Relaxed surfaces of AgAsSe (Pnma)

Miller indices refer to the conventional cell with roughly a = 12.5 Å, b = 4.1 Å, c = 6.3 Å. A slab's termination, or an adsorbate's site, needn't be the most stable one. Unless it was free, the lattice is the bulk crystal's, which may come from another functional.

A (112) slab (20 Ag, 20 As and 20 Se atoms), relaxed in r2SCAN with the first 20 atoms held:
60
Lattice="10.116 0 0 3.1564 12.641 0 0 0 26.7258" pbc="T T F"
Se 7.956 1.847 11.416
Ag 0.478 1.828 11.555
Ag 4.943 8.059 12.007
Se 7.58 8.024 12.143
Se 4.476 12.035 12.18
Ag 7.114 12 12.315
Ag 8.422 5.59 12.768
Se 11.06 5.57 12.906
As 1.597 3.332 13.322
As 10.782 9.647 13.348
As 4.146 3.611 13.404
As 8.233 9.937 13.378
Se 4.8 1.373 13.819
Ag 7.437 1.353 13.958
Ag 11.902 7.584 14.41
Se 4.424 7.55 14.546
Se 11.436 11.56 14.583
Ag 3.957 11.525 14.719
Ag 5.266 5.115 15.171
Se 7.904 5.096 15.31
Se 4.287 9.166 7.073
Se 7.598 6.423 7.817
Ag 2.398 8.296 8.404
As 7.816 4.176 8.534
Ag 5.219 7.19 8.512
As 6.813 10.642 8.648
As 4.466 11.038 8.578
As 10.199 4.38 8.81
Se 0.707 2.14 8.88
Ag 7.741 8.403 9.534
Se 7.604 12.592 9.728
Se 10.508 8.453 9.849
Ag 3.042 2.191 9.852
Ag 11.457 6.005 10.323
Se 4.009 6.047 10.51
Ag 9.965 12.344 10.56
As 3.827 10.121 10.903
As 4.701 3.803 10.961
As 7.237 4.086 11.021
As 11.39 10.34 11.039
As 8.623 2.857 15.705
As 7.625 9.244 15.687
As 1.043 3.14 15.765
As 5.073 9.464 15.823
Se 1.734 0.896 16.216
Ag 9.051 7.24 16.166
Ag 4.403 0.938 16.403
Ag 2.702 4.752 16.874
Se 8.508 11.131 16.877
Se 11.412 6.992 16.998
Ag 11.275 11.181 17.192
Se 5.037 4.803 17.846
As 5.661 2.563 17.916
As 4.434 8.546 18.148
As 12.203 8.942 18.078
As 8.043 2.767 18.191
Ag 3.681 12.394 18.214
Ag 6.502 11.288 18.321
Se 8.262 0.521 18.908
Se 4.613 10.418 19.653

A (010) slab (12 Ag, 12 As and 12 Se atoms), relaxed in r2SCAN with the first 12 atoms held:
36
Lattice="6.2027 0 0 0 12.4013 0 0 0 24.3891" pbc="T T F"
Se 4.959 1.971 11.196
Ag 3.585 4.238 11.196
As 5.411 6.056 11.196
Se 4.345 8.171 11.196
Ag 5.719 10.438 11.196
As 3.893 12.256 11.196
As 2.31 0.145 13.193
Ag 0.483 1.963 13.193
Se 1.857 4.23 13.193
As 0.792 6.345 13.193
Ag 2.618 8.164 13.193
Se 1.244 10.431 13.193
Se 5.026 1.684 7.011
Se 4.278 7.885 7.011
As 5.551 5.966 7.374
As 3.753 12.167 7.374
Ag 4.15 3.903 8.07
Ag 5.154 10.104 8.07
Ag 0.359 2.036 9.092
Ag 2.742 8.237 9.092
As 2.277 0.216 9.23
Se 1.819 4.236 9.187
As 0.824 6.417 9.23
Se 1.282 10.437 9.187
Se 4.92 1.964 15.202
As 5.378 5.985 15.159
Se 4.384 8.165 15.202
As 3.926 12.185 15.159
Ag 3.461 4.164 15.297
Ag 5.843 10.365 15.297
Ag 1.049 2.298 16.319
Ag 2.053 8.498 16.319
As 2.449 0.234 17.015
As 0.652 6.435 17.015
Se 1.925 4.516 17.378
Se 1.177 10.717 17.378

A (013) slab (24 Ag, 24 As and 24 Se atoms), relaxed in r2SCAN with the first 28 atoms held:
72
Lattice="12.4013 0 0 0 13.4966 0 0 0 24.8732" pbc="T T F"
Se 10.431 1.014 10.328
Se 8.171 7.762 10.328
Se 4.23 0.732 10.873
Se 1.971 7.48 10.873
As 0.145 0.524 11.274
As 6.056 7.272 11.274
Ag 8.164 0.382 11.548
Ag 1.963 4.912 11.489
Ag 10.438 7.13 11.548
Ag 4.238 11.66 11.489
As 6.345 4.77 11.763
As 12.256 11.518 11.763
Se 10.431 4.562 12.164
Se 8.171 11.31 12.164
Se 4.23 4.28 12.709
Se 1.971 11.029 12.709
As 0.145 4.072 13.111
As 6.056 10.821 13.111
Ag 4.238 1.712 13.325
Ag 1.963 8.46 13.325
Ag 8.164 3.931 13.384
Ag 10.438 10.679 13.384
As 12.256 1.57 13.599
As 6.345 8.319 13.599
Se 8.171 1.363 14.001
Se 10.431 8.111 14.001
Se 1.971 1.081 14.545
Se 4.23 7.829 14.545
Se 2.873 6.732 7.23
Se 3.327 13.48 7.23
As 5.659 0.017 7.522
As 0.542 6.766 7.522
Se 7.996 3.502 8.081
Se 10.606 10.251 8.081
As 12.252 4.53 8.177
As 6.35 11.278 8.177
Ag 3.845 4.766 8.614
Ag 2.356 11.514 8.614
Ag 8.375 5.75 8.968
Ag 10.227 12.498 8.968
Se 1.622 3.501 9.277
Se 4.579 10.25 9.277
Ag 2.018 0.831 9.369
As 5.988 3.594 9.418
Ag 4.182 7.579 9.369
As 0.213 10.342 9.418
Ag 10.249 3.687 9.638
Ag 8.353 10.435 9.638
As 6.262 1.162 9.845
As 12.34 7.91 9.845
As 6.139 0.933 15.028
As 0.062 7.681 15.028
Ag 4.048 5.156 15.235
Ag 2.153 11.904 15.235
Ag 10.383 1.263 15.504
As 12.188 5.249 15.455
Ag 8.219 8.012 15.504
As 6.414 11.997 15.455
Se 7.823 5.341 15.597
Se 10.779 12.089 15.597
Ag 2.175 3.093 15.905
Ag 4.026 9.841 15.905
Ag 10.046 4.076 16.26
Ag 8.556 10.825 16.26
As 6.052 4.313 16.696
As 0.149 11.061 16.696
Se 1.795 5.34 16.792
Se 4.405 12.089 16.792
As 6.743 2.077 17.351
As 11.859 8.825 17.351
Se 9.074 2.111 17.643
Se 9.528 8.859 17.643

A (321) slab (24 Ag, 24 As and 24 Se atoms), relaxed in r2SCAN with the first 24 atoms held:
72
Lattice="13.0329 0 0 -4.679 13.6505 0 0 0 23.8114" pbc="T T F"
Se 10.457 1.627 10.655
Se 2.213 12.827 10.736
As -1.782 10.829 10.761
As 0.558 3.741 10.882
Ag 7.393 8.556 10.864
Ag 3.829 6.092 10.951
Ag 2.296 1.855 11.133
As 5.567 4.207 11.202
Ag 7.085 13.041 11.22
Se -0.768 8.771 11.348
As 3.228 10.769 11.323
Se 8.701 6.321 11.429
Se 4.553 2.421 12.383
As 5.347 11.624 12.488
Se -3.691 13.622 12.463
As 7.687 4.535 12.61
Ag 1.489 9.351 12.591
Ag -2.075 6.887 12.678
Ag 5.861 0.186 12.948
Ag 9.425 2.65 12.861
As -0.337 5.001 12.929
Se 6.361 9.565 13.076
As -2.676 11.563 13.051
Se 2.797 7.115 13.156
Se 10.236 0.697 7.092
Se 0.219 10.678 7.256
As 12.092 2.097 7.465
As -2.465 9.485 7.506
As 1.933 9.184 7.732
As 4.804 2.433 7.804
Se -1.911 7.278 7.751
Se 7.546 4.453 7.889
Ag 5.713 6.115 8.313
Ag 0.992 0.756 8.408
Ag 5.559 12.135 8.511
Ag 3.382 4.26 8.659
Se 8.181 12.035 8.861
Se 3.482 0.774 8.975
As 3.9 10.208 9.02
Ag 8.461 0.693 9.136
Ag 9.719 5.419 9.126
Ag 0.301 7.828 9.176
As 6.666 2.787 9.343
Ag 0.06 12.124 9.392
As 11.465 3.406 9.497
Se 1.456 5.534 9.62
Se 5.037 8.163 9.611
As 9.226 9.99 9.569
Se 8.217 0.579 14.2
Se 11.798 3.208 14.192
As -0.651 12.403 14.242
As 1.789 5.336 14.314
Ag 8.515 10.269 14.419
As 6.588 5.955 14.469
Ag -0.08 0.914 14.635
Ag 3.535 3.323 14.686
Ag 4.793 8.049 14.676
Se 9.772 7.968 14.837
As 4.675 12.185 14.791
Se 0.394 10.358 14.95
Ag 9.872 4.482 15.153
Ag 3.016 10.258 15.3
Ag -0.771 7.986 15.404
Ag 7.541 2.627 15.498
Se 5.708 4.289 15.922
As 8.45 6.309 16.008
Se 2.132 1.464 16.06
As 6.642 13.209 16.079
As 1.162 6.644 16.346
As -1.993 12.907 16.306
Se 8.356 11.715 16.555
Se 3.018 8.045 16.719

A (012) slab (20 Ag, 20 As and 20 Se atoms), relaxed in r2SCAN with the first 24 atoms held:
60
Lattice="10.116 0 0 0 12.4013 0 0 0 27.4135" pbc="T T F"
Se 4.476 1.971 11.499
Ag 7.114 1.963 11.639
As 4.754 6.056 11.856
As 7.303 6.345 11.882
Ag 4.943 10.438 12.1
Se 7.58 10.431 12.24
Se 7.956 4.23 12.724
Ag 0.478 4.238 12.864
As 8.233 0.145 13.081
As 0.667 12.256 13.107
Ag 8.422 8.164 13.325
Se 0.944 8.171 13.465
Se 1.32 1.971 13.949
Ag 3.957 1.963 14.089
As 1.597 6.056 14.306
As 4.146 6.345 14.332
Ag 1.786 10.438 14.55
Se 4.424 10.431 14.69
Se 4.8 4.23 15.174
Ag 7.437 4.238 15.314
As 5.077 0.145 15.531
As 7.626 12.256 15.557
Ag 5.266 8.164 15.775
Se 7.904 8.171 15.915
Se 4.271 10.557 7.056
As 4.416 0.283 8.158
Se 7.566 8.018 8.281
Ag 2.383 9.944 8.532
As 6.77 12.393 8.473
Ag 5.202 8.91 8.853
Se 7.37 2.185 8.967
As 7.871 5.959 9.425
As 0.123 6.322 9.471
Ag 7.746 10.273 9.599
Ag 9.687 1.958 9.943
Se 0.376 10.441 9.899
Se 0.921 4.212 10.2
As 3.759 12.262 10.622
As 1.197 0.145 10.698
Ag 1.327 8.117 10.837
Ag 3.307 4.198 10.979
Se 4.006 8.164 11.021
Se 8.374 1.963 16.392
Ag 9.073 10.399 16.434
Ag 0.936 1.917 16.577
As 1.067 6.346 16.716
As 8.621 6.062 16.791
Se 1.343 10.413 17.213
Se 1.888 4.241 17.514
Ag 2.692 8.159 17.47
Ag 4.633 4.073 17.815
As 2.14 0.121 17.942
As 4.509 12.159 17.988
Se 5.009 8.386 18.447
Ag 7.178 2.709 18.561
Ag 9.997 3.743 18.881
As 5.61 6.193 18.94
Se 4.814 1.818 19.132
As 7.964 6.484 19.255
Se 8.109 4.357 20.357

A (212) slab (20 Ag, 20 As and 20 Se atoms), relaxed in r2SCAN with the first 21 atoms held:
60
Lattice="10.116 0 0 -3.8032 13.3342 0 0 0 25.2014" pbc="T T F"
As 4.754 1.586 10.594
Se 4.1 3.862 10.588
As 7.303 1.846 10.724
Se 4.153 12.903 10.73
Ag -3.326 12.859 10.863
Se -2.483 10.352 11.039
Ag 0.154 10.293 11.166
As 3.823 7.793 11.757
As 1.274 8.072 11.839
Ag 4.943 5.572 12.431
Se 7.58 5.514 12.558
Ag 8.422 3.006 12.734
As 1.597 0.685 12.872
Se 0.944 2.962 12.867
As 4.146 0.945 13.003
Se 0.996 12.003 13.008
Ag 3.634 11.959 13.141
Se 4.476 9.451 13.317
Ag 7.114 9.393 13.444
As 0.667 6.893 14.036
As -1.883 7.172 14.118
As -0.206 9.343 7.256
As -2.344 8.527 7.44
Se 4.062 7.369 7.855
Se 7.692 4.695 7.95
Ag 1.524 7.697 8.198
Se 0.799 0.317 8.326
As 7.931 2.354 8.296
As 0.188 2.544 8.613
Se 0.516 11.176 8.631
Ag 5.36 5.308 8.827
Ag 3.142 0.151 9.257
Ag 2.896 10.991 9.472
As 4.426 8.934 9.566
As 6.923 8.567 9.711
Ag 8.011 6.212 10.06
Se 0.583 6.425 10.252
Ag 1.416 3.872 10.441
Se 4.129 4.717 14.752
Se 7.677 1.992 15.02
Ag 5.044 2.303 15.049
Ag 1.457 4.497 15.136
As 4.739 13.12 15.112
As 0.968 0.1 15.265
Ag 0.404 11.024 15.394
Se -2.23 11.128 15.356
Se 1.477 8.592 15.506
Ag 4.215 8.619 15.822
As 7.397 5.899 16.201
As 5.013 6.218 16.331
Ag 8.921 3.806 16.384
Ag 2.22 1.852 16.753
Ag -0.476 8.35 16.998
Ag 6.684 9.574 17.112
As 1.613 12.407 17.195
Se 4.648 1.238 17.398
As 4.024 12.619 17.506
Se 0.978 3.881 17.57
Se 4.294 10.296 17.853
Se 7.663 7.371 18.086

A (201) slab (24 Ag, 24 As and 24 Se atoms), relaxed in r2SCAN with the first 28 atoms held:
72
Lattice="7.9912 0 0 0 17.5409 0 0 0 27.561" pbc="T T F"
Ag 2.997 1.052 11.591
Ag 6.992 1.052 11.591
As 2.997 16.016 11.585
As 6.992 16.016 11.585
Ag 0.999 4.853 12.174
Ag 4.995 4.853 12.174
As 2.997 8.319 12.658
As 6.992 8.319 12.658
Se 0.999 2.279 12.806
Se 4.995 2.279 12.806
Se 0.999 11.483 13.24
Se 4.995 11.483 13.24
Se 2.997 6.069 13.401
Se 6.992 6.069 13.401
Se 2.997 15.274 13.835
Se 6.992 15.274 13.835
As 0.999 9.234 13.983
As 4.995 9.234 13.983
Ag 2.997 12.699 14.467
Ag 6.992 12.699 14.467
As 0.999 1.537 15.056
As 4.995 1.537 15.056
Ag 0.999 16.501 15.051
Ag 4.995 16.501 15.051
As 2.997 2.861 15.97
As 6.992 2.861 15.97
Ag 2.997 5.438 15.976
Ag 6.992 5.438 15.976
As 2.997 13.603 7.965
As 6.992 3.987 8.226
As 2.997 4.085 8.224
Se 6.992 10.771 8.59
Se 0.985 15.147 8.592
Se 5.008 15.147 8.592
Ag 1.066 0.181 8.666
Ag 4.928 0.181 8.666
Ag 6.992 13.279 8.73
Se 0.908 7.145 8.812
Se 5.085 7.145 8.812
Se 6.992 1.716 9.022
Se 2.997 1.839 9.049
As 0.976 4.927 9.606
As 5.017 4.927 9.606
Se 2.997 12.183 9.708
Ag 6.992 8.581 10.125
Ag 2.997 7.84 10.15
Ag 0.447 11.277 10.667
Ag 5.546 11.277 10.667
As 0.991 14.559 10.951
As 5.003 14.559 10.951
Ag 0.537 9.277 16.532
Ag 5.456 9.277 16.532
As 2.997 12.585 17.046
Se 0.991 6.693 17.139
Se 5.003 6.693 17.139
As 6.992 12.585 17.083
Se 2.997 10.22 17.243
Se 1.148 15.668 17.593
Se 4.845 15.668 17.593
Ag 6.992 16.969 17.819
Se 6.992 1.955 18.19
Se 6.992 10.505 18.213
Ag 2.997 17.379 18.241
Se 2.997 2.355 18.31
As 0.992 13.444 18.44
As 5.001 13.444 18.44
Ag 2.997 8.143 18.827
Ag 0.751 3.725 19.005
Ag 5.242 3.725 19.005
As 1.104 6.176 19.498
As 4.89 6.176 19.498
As 6.992 5.637 20.455

A (213) slab (28 Ag, 28 As and 28 Se atoms), relaxed in r2SCAN with the first 42 atoms held:
84
Lattice="13.4966 0 0 -6.3992 12.9337 0 0 0 29.5433" pbc="T T F"
Se 5.667 0.329 11.832
Ag 9.566 4.43 11.836
Ag -4.912 10.914 11.779
Ag 8.236 0.161 12.425
Se -1.363 4.262 12.429
Ag 2.817 6.611 12.482
As -0.873 1.965 12.736
As -4.072 8.71 12.818
Se 2.468 10.575 12.951
Se 5.386 6.429 13.071
As -1.57 8.293 13.204
As 1.629 2.104 13.286
Ag 5.036 10.392 13.54
Ag 6.017 3.908 13.597
Se -4.28 12.741 13.593
Se 8.585 3.741 14.19
Ag -0.731 6.09 14.243
Ag -1.712 12.573 14.186
As 9.075 1.444 14.497
As 5.875 8.188 14.579
Se -1.081 10.053 14.712
Se 1.837 5.907 14.831
As 11.577 1.583 15.047
As 8.377 7.772 14.965
Ag 1.487 9.871 15.301
Ag 2.468 3.387 15.358
Se 5.667 12.219 15.353
Ag -5.261 12.052 15.946
Se 5.037 3.219 15.951
Ag 9.217 5.568 16.003
As 5.526 0.922 16.257
As 2.327 7.667 16.339
Se -4.629 9.532 16.473
Se -1.712 5.386 16.592
As 4.829 7.251 16.725
As 8.028 1.062 16.807
Ag -1.08 2.866 17.118
Ag -2.061 9.349 17.061
Se 2.119 11.698 17.114
Se 1.488 2.698 17.711
Ag 4.687 11.53 17.707
Ag 5.668 5.047 17.764
Se 2.909 8.402 7.529
Ag 4.566 6.633 8.242
Ag 1.811 6.51 8.836
Se 6.567 5.27 8.869
As 6.16 2.962 9.33
Se -0.648 7.662 9.377
As 3.001 9.952 9.38
As 5.345 9.495 9.578
Se 9.042 0.675 9.902
As 8.467 2.916 10.051
Ag -2.644 6.576 10.342
Se 2.687 4.716 10.57
Ag 5.953 7.235 10.643
Ag 0.18 5.513 10.809
As 2.656 2.345 10.969
As -0.515 9.345 11.111
Ag 11.214 0.446 11.199
Se 6.104 11.094 11.21
Se 8.649 6.942 11.409
As 1.906 8.818 11.453
As 5.066 2.579 11.654
As 2.089 0.448 17.89
As -1.149 7.142 18.09
Se 5.604 9.018 18.134
Ag 9.439 2.581 18.345
Se 8.149 4.866 18.333
As 1.272 6.616 18.433
As 4.5 0.682 18.574
Ag 0.577 10.447 18.734
Ag 8.3 8.726 18.901
Se -1.93 11.244 18.973
Ag 3.4 9.384 19.202
As 12.186 0.111 19.493
Se 11.61 2.351 19.642
As 8.908 6.466 19.966
As 0.995 0.065 20.213
As -2.245 6.009 20.163
Se 1.404 8.299 20.167
Ag -1.055 9.451 20.708
Se 7.686 10.691 20.674
Ag -3.81 9.327 21.301
Se -2.152 7.558 22.015

A (313) slab (28 Ag, 28 As and 28 Se atoms), relaxed in r2SCAN with the first 34 atoms held:
84
Lattice="13.866 0 0 2.7746 13.2083 0 0 0 27.6865" pbc="T T F"
Se 10.636 5.409 11.536
As 9.22 9.833 11.49
As 0.221 0.846 11.883
Se 2.59 0.848 11.877
Ag 9.856 2.949 12.096
Ag 6.777 9.489 12.234
As 2.546 11.592 12.447
Se 14.044 11.589 12.453
As 7.413 2.604 12.84
Se 5.998 7.028 12.794
Ag 3.356 6.938 12.989
Ag 13.278 9.125 13.019
As 6.446 0.251 13.168
Se 10.636 9.035 13.214
Se 2.59 4.474 13.555
As 14.087 4.472 13.561
Ag 9.856 6.575 13.774
Ag 6.777 13.115 13.913
Se 11.269 2.007 14.131
As 13.638 2.009 14.125
As 7.413 6.23 14.518
Se 5.998 10.654 14.473
Ag 3.356 10.564 14.667
Ag 13.278 12.751 14.697
As 6.446 3.877 14.847
Se 10.636 12.661 14.892
Se 2.59 8.101 15.234
As 14.087 8.098 15.24
Ag 9.856 10.201 15.452
Ag 4.003 3.532 15.591
Se 11.269 5.633 15.809
As 13.638 5.635 15.803
Se 3.223 1.072 16.151
As 7.413 9.856 16.196
Se 8.489 8.751 7.708
As 9.541 4.076 8.192
Ag 8.399 11.086 8.476
Se 13.881 4.172 8.564
Se 4.683 5.923 8.586
As 2.591 7.033 8.732
Ag 6.24 7.978 8.694
Ag 7.441 3.277 9.266
As 10.118 8.379 9.422
Se 6.058 0.071 9.533
Se 10.464 2.214 9.458
As 1.759 4.976 9.835
As 9.128 6.057 9.853
Se 5.208 10.083 10.064
Ag 12.951 2.42 10.21
As 2.842 10.509 10.19
Ag 6.538 12.264 10.345
Ag 6.624 5.847 10.514
Se 13.869 8.003 10.726
Ag 13.269 5.428 11.001
As 2.37 8.162 10.95
Ag 9.861 0.238 11.142
Ag 3.175 3.323 11.204
Se 5.838 3.361 11.222
As 10.242 12.285 11.191
Se 8.02 3.12 16.464
Ag 10.684 3.158 16.483
Ag 3.998 6.243 16.545
As 6.392 7.404 16.496
Ag 0.59 1.053 16.685
As 14.263 11.527 16.736
Se 2.765 11.686 16.961
Ag 7.235 0.634 17.172
Ag 10.095 7.425 17.341
Ag 0.907 4.061 17.476
As 13.791 9.18 17.497
Se 11.425 9.606 17.622
As 4.731 0.424 17.833
As 12.1 1.505 17.851
Se 3.394 4.267 18.229
Se 7.8 6.41 18.153
As 6.515 11.31 18.264
Ag 6.418 3.204 18.42
Ag 10.393 11.711 18.993
As 14.043 12.656 18.954
Se 9.176 0.558 19.1
Se 13.844 2.309 19.122
Ag 8.235 8.603 19.211
As 4.318 2.405 19.495
Se 8.145 10.939 19.978

A (221) slab (24 Ag, 24 As and 24 Se atoms), relaxed in r2SCAN with the first 28 atoms held:
72
Lattice="13.0329 0 0 1.225 12.9714 0 0 0 24.929" pbc="T T F"
Ag 9.425 1.233 10.455
As 7.687 3.136 10.457
As 12.696 3.555 10.836
Ag 10.958 5.457 10.838
Ag 1.489 7.911 11.08
Se 2.797 5.62 11.342
As 5.347 10.177 11.281
Se 9.342 12.161 11.522
Se 6.361 8.059 11.589
Se 11.682 1.628 11.769
As 10.357 10.042 11.83
Ag 1.182 12.309 12.031
Ag 3.521 1.791 12.273
As 1.783 3.693 12.275
As 6.792 4.113 12.654
Ag 5.054 6.015 12.656
Ag 8.618 8.468 12.898
As 12.476 10.735 13.099
Se 9.926 6.178 13.16
Se 3.438 12.718 13.34
Se 13.49 8.616 13.407
Se 5.778 2.186 13.587
As 4.453 10.6 13.648
Ag 8.31 12.866 13.849
Ag 10.65 2.348 14.091
As 8.912 4.251 14.093
As 0.888 4.67 14.472
Ag 12.183 6.572 14.474
As 11.932 2.245 7.239
Se 1.69 4.258 7.645
Se 5.223 6.988 7.76
As 4.671 9.212 7.842
Se 7.303 10.444 7.755
Se 10.354 0.634 8.023
As 9.026 8.887 8.054
Ag 12.801 5.794 8.198
Ag 10.505 3.959 8.297
As 0.73 2.459 8.856
Ag 3.896 4.971 9.015
As 5.68 3.049 9.116
Ag 12.765 11.595 9.072
Ag 7.376 7.363 9.294
As 10.99 9.724 9.448
Se 8.624 5.097 9.495
Se 2.258 11.484 9.582
Ag 2.39 0.709 9.672
Se 12.159 7.644 9.791
As 3.377 9.387 9.985
Se 4.875 1.054 10.056
Ag 7.268 11.536 10.069
Se 3.7 6.751 14.873
Ag 2.531 9.241 14.86
As 6.422 11.39 14.944
Se 9.449 0.162 15.138
Ag 6.184 7.097 15.257
Se 7.542 9.294 15.347
Se 12.984 2.708 15.434
As 11.843 11.053 15.481
Ag 1.199 0.442 15.635
As 2.895 4.756 15.813
Ag 4.679 2.834 15.914
Ag 10.068 9.182 15.857
As 7.845 5.347 16.073
Ag 11.102 3.847 16.632
Ag 8.807 2.012 16.731
Se 11.253 7.172 16.906
As 13.807 11.89 16.875
As 5.129 11.565 17.087
Se 3.352 0.818 17.169
Se 2.496 10.333 17.174
Se 6.885 3.547 17.284
As 9.676 5.561 17.69
